Relaxed structures from a DFT study of CH2CHCH adsorbed on Si-terminated PtSi(011) (axes b < a < c)

They can include metastable forms and reference structures, such as a clean host or a free molecule. Learned potentials proposed many of the starting structures, and made any amorphous part.

A slab (C3H4Pt48Si48), relaxed in rev-vdW-DF2 with the first 48 atoms held:
103
Lattice="13.2958 0 0 -5.9615 11.8844 0 0 0 25" pbc="T T F"
Si 6.135 1.099 6
Si 12.101 1.52 6
Si 1.321 4.07 6
Si 7.286 4.491 6
Si -3.494 7.041 6
Si 2.472 7.462 6
Si 4.988 10.012 6
Si -2.342 10.433 6
Pt 3.877 0.831 6.859
Pt 8.06 2.352 6.859
Pt -0.938 3.802 6.859
Pt 3.245 5.323 6.859
Pt 7.544 6.773 6.859
Pt -1.569 8.294 6.859
Pt 2.729 9.744 6.859
Pt 6.912 11.265 6.859
Pt 10.164 0.376 7.21
Pt 1.167 1.826 7.21
Pt 5.35 3.347 7.21
Pt 9.648 4.797 7.21
Pt 0.535 6.318 7.21
Pt 4.834 7.768 7.21
Pt -4.279 9.289 7.21
Pt 0.019 10.739 7.21
Si 7.906 0.108 8.069
Si 10.422 2.658 8.069
Si 3.091 3.079 8.069
Si 5.607 5.629 8.069
Si -1.723 6.051 8.069
Si 0.793 8.601 8.069
Si 6.758 9.022 8.069
Si -4.021 11.572 8.069
Si 4.608 0.151 9.099
Si 7.124 2.701 9.099
Si -0.206 3.122 9.099
Si 2.31 5.672 9.099
Si 8.275 6.093 9.099
Si -2.505 8.643 9.099
Si 3.461 9.065 9.099
Si 5.977 11.615 9.099
Pt 0.567 0.984 9.958
Pt 4.866 2.433 9.958
Pt 9.049 3.955 9.958
Pt 0.051 5.405 9.958
Pt 4.234 6.926 9.958
Pt 8.533 8.376 9.958
Pt -0.58 9.897 9.958
Pt 3.719 11.347 9.958
Pt 2.126 3.466 10.242
Pt 6.957 0.47 10.258
Pt 11.174 1.965 10.261
Pt 6.359 4.933 10.286
Pt -2.677 6.416 10.265
Pt 1.544 7.909 10.265
Pt 5.809 9.388 10.272
Pt -3.272 10.865 10.259
Si 2.861 1.304 11.021
Si 8.942 1.639 11.126
Si -1.977 4.27 11.12
Si 4.126 4.617 11.125
Si 6.511 7.243 11.128
Si -0.686 7.577 11.122
Si 1.702 10.211 11.113
Si 7.796 10.545 11.134
Si -0.453 1.219 12.303
Si 5.533 1.639 12.288
Si 8.014 4.193 12.3
Si 0.717 4.62 12.273
Si 3.244 7.17 12.29
Si 9.177 7.587 12.302
Si -1.588 10.098 12.27
Si 4.393 10.565 12.293
Pt 1.556 2.416 12.944
Pt 10.013 5.397 13.035
Pt 0.911 6.917 13.043
Pt 0.393 11.329 13.024
Pt 3.58 0.392 13.063
Pt 10.532 0.983 13.064
Pt 5.674 3.905 13.131
Pt 5.215 8.392 13.054
Pt -3.929 9.882 13.111
Pt 7.828 1.9 13.209
Pt -1.237 3.4 13.2
Pt 3.025 4.884 13.213
Pt 7.214 6.347 13.211
Pt -1.801 7.836 13.205
Pt 2.43 9.334 13.193
Pt 6.714 10.838 13.244
Si 1.376 0.224 14.12
Si 3.699 2.671 14.123
Si 9.771 3.153 14.161
Si -1.002 5.687 14.162
Si 4.941 6.124 14.176
Si 7.473 8.646 14.171
Si 0.149 9.077 14.159
Si 2.647 11.62 14.162
C 3.636 2.118 15.901
C 1.402 0.745 15.957
H 0.58 1.479 16.065
C 2.688 1.343 16.483
H 4.468 2.429 16.544
H -4.839 11.767 16.584
H 2.855 1.104 17.542

A slab (C3H4Pt48Si48), relaxed in rev-vdW-DF2 with the first 48 atoms held:
103
Lattice="13.2958 0 0 -5.9615 11.8844 0 0 0 25" pbc="T T F"
Si 6.135 1.099 6
Si 12.101 1.52 6
Si 1.321 4.07 6
Si 7.286 4.491 6
Si -3.494 7.041 6
Si 2.472 7.462 6
Si 4.988 10.012 6
Si -2.342 10.433 6
Pt 3.877 0.831 6.859
Pt 8.06 2.352 6.859
Pt -0.938 3.802 6.859
Pt 3.245 5.323 6.859
Pt 7.544 6.773 6.859
Pt -1.569 8.294 6.859
Pt 2.729 9.744 6.859
Pt 6.912 11.265 6.859
Pt 10.164 0.376 7.21
Pt 1.167 1.826 7.21
Pt 5.35 3.347 7.21
Pt 9.648 4.797 7.21
Pt 0.535 6.318 7.21
Pt 4.834 7.768 7.21
Pt -4.279 9.289 7.21
Pt 0.019 10.739 7.21
Si 7.906 0.108 8.069
Si 10.422 2.658 8.069
Si 3.091 3.079 8.069
Si 5.607 5.629 8.069
Si -1.723 6.051 8.069
Si 0.793 8.601 8.069
Si 6.758 9.022 8.069
Si -4.021 11.572 8.069
Si 4.608 0.151 9.099
Si 7.124 2.701 9.099
Si -0.206 3.122 9.099
Si 2.31 5.672 9.099
Si 8.275 6.093 9.099
Si -2.505 8.643 9.099
Si 3.461 9.065 9.099
Si 5.977 11.615 9.099
Pt 0.567 0.984 9.958
Pt 4.866 2.433 9.958
Pt 9.049 3.955 9.958
Pt 0.051 5.405 9.958
Pt 4.234 6.926 9.958
Pt 8.533 8.376 9.958
Pt -0.58 9.897 9.958
Pt 3.719 11.347 9.958
Pt 6.95 0.469 10.266
Pt 11.171 1.97 10.259
Pt 2.133 3.441 10.277
Pt 6.361 4.943 10.27
Pt -2.681 6.412 10.262
Pt 1.546 7.911 10.265
Pt 5.795 9.379 10.264
Pt -3.247 10.884 10.251
Si 7.792 10.569 11.042
Si 2.853 1.304 11.124
Si 8.94 1.639 11.114
Si -1.971 4.27 11.121
Si 4.127 4.614 11.124
Si 6.503 7.242 11.127
Si -0.688 7.58 11.118
Si 1.695 10.211 11.123
Si -0.436 1.221 12.289
Si 5.523 1.646 12.287
Si 8.045 4.191 12.285
Si 0.717 4.605 12.292
Si 3.237 7.155 12.3
Si 9.191 7.564 12.304
Si -1.598 10.142 12.278
Si 4.368 10.535 12.279
Pt 10.531 0.969 13.03
Pt 5.726 3.953 13.043
Pt 0.903 6.922 13.038
Pt -3.943 9.881 12.954
Pt 0.379 11.335 13.042
Pt 1.522 2.402 13.105
Pt 10.02 5.391 13.06
Pt 5.209 8.346 13.102
Pt 6.677 10.81 13.094
Pt 3.572 0.441 13.22
Pt 7.827 1.89 13.192
Pt -1.242 3.395 13.203
Pt 3.009 4.852 13.204
Pt 7.237 6.374 13.221
Pt -1.802 7.844 13.198
Pt 2.426 9.335 13.207
Si 1.32 0.143 14.148
Si 7.46 8.698 14.149
Si 3.827 2.717 14.171
Si 9.771 3.115 14.158
Si -0.999 5.692 14.161
Si 4.945 6.09 14.172
Si 0.138 9.083 14.156
Si 2.659 11.625 14.159
H -3.688 10.009 15.817
C -5.287 11.404 15.775
C -4.755 10.164 16.029
H 6.96 11.607 16.027
C 7.758 8.92 16.098
H 8.278 8.049 16.52
H 6.746 9.028 16.517
